Relaxed surfaces of CdSnBi2 (I-42d)

Miller indices refer to the conventional cell with roughly a = 6.8 Å, c = 13.5 Å. A slab's termination, or an adsorbate's site, needn't be the most stable one. Unless it was free, the lattice is the bulk crystal's, which may come from another functional.

A (101) slab with Cd4Sn2 beyond the crystal's formula (Bi16Cd12Sn10), relaxed in r2SCAN+rVV10:
38
Lattice="6.7241 0 0 0 14.884 0 0 0 27.9573" pbc="T T F"
Sn 1.096 5.107 7.437
Bi 4.599 12.594 7.669
Cd 3.11 6.837 8.171
Cd 6.663 14.291 8.413
Cd 3.044 3.729 8.913
Cd 6.353 10.863 9.107
Bi 5.293 8.142 9.48
Bi 2.035 0.886 9.554
Sn 0.298 5.82 10.12
Sn 3.506 13.317 10.286
Bi 5.148 3.691 10.924
Bi 1.781 11.061 11.002
Sn 0.097 1.422 11.706
Sn 3.484 8.772 11.691
Bi 1.738 6.597 12.541
Bi 5.232 13.999 12.534
Cd 3.474 4.371 13.155
Cd 0.167 11.732 13.294
Bi 1.751 2.196 13.98
Bi 5.113 9.574 13.977
Cd 3.53 0.039 14.663
Cd 0.112 7.399 14.803
Bi 5.1 5.173 15.416
Bi 1.87 12.655 15.423
Sn 0.122 2.999 16.266
Sn 3.459 10.348 16.251
Bi 5.143 0.709 16.955
Bi 1.786 8.079 17.033
Sn 0.144 13.337 17.671
Sn 3.66 5.95 17.837
Bi 5.397 10.884 18.404
Bi 1.931 3.628 18.477
Cd 2.991 0.907 18.85
Cd 6.406 8.041 19.044
Cd 3.301 12.363 19.545
Cd 6.472 4.934 19.787
Bi 1.237 14.06 20.289
Sn 4.458 6.663 20.521

A (101) slab with Bi3Sn2 beyond the crystal's formula (Bi11Cd4Sn6), relaxed in r2SCAN+rVV10:
21
Lattice="6.7241 0 0 -3.362 7.442 0 0 0 30.9567" pbc="T T F"
Bi 3.295 4.735 9.023
Bi 0.883 2.446 9.088
Sn 2.233 7.425 9.348
Cd 2.877 0.504 9.627
Bi -1.379 5.375 11.107
Sn 0.072 2.887 11.84
Bi 4.991 0.6 12.327
Sn 3.443 5.938 13.223
Bi 1.894 3.601 14.013
Cd 3.498 1.314 14.797
Bi -1.592 6.568 15.478
Cd 0.136 4.381 16.16
Bi 5.256 2.093 16.943
Sn 3.443 7.198 17.734
Bi 1.629 5.095 18.63
Sn 3.434 2.808 19.117
Bi 1.983 0.32 19.849
Cd -0.485 5.19 21.33
Sn 2.233 5.712 21.609
Bi -0.067 0.96 21.934
Bi 4.245 3.249 21.869

A (101) slab with BiCd3Sn3 beyond the crystal's formula (Bi7Cd6Sn6), relaxed in r2SCAN+rVV10:
19
Lattice="6.7241 0 0 -3.362 7.442 0 0 0 27.9573" pbc="T T F"
Sn 1.152 5.074 7.516
Cd 3.223 6.7 8.355
Cd 2.951 3.523 9.004
Bi 1.985 0.725 9.575
Sn 0.294 5.788 10.171
Bi -1.549 3.587 10.899
Sn 0.108 1.31 11.741
Bi 1.74 6.55 12.602
Cd 3.512 4.316 13.106
Bi 1.772 2.164 13.979
Cd 3.512 0.013 14.851
Bi -1.622 5.22 15.356
Sn 0.108 3.018 16.216
Bi 5.175 0.742 17.058
Sn 3.656 5.982 17.786
Bi 1.985 3.603 18.382
Cd 2.951 0.805 18.953
Cd -0.139 5.07 19.602
Sn -2.21 6.697 20.441
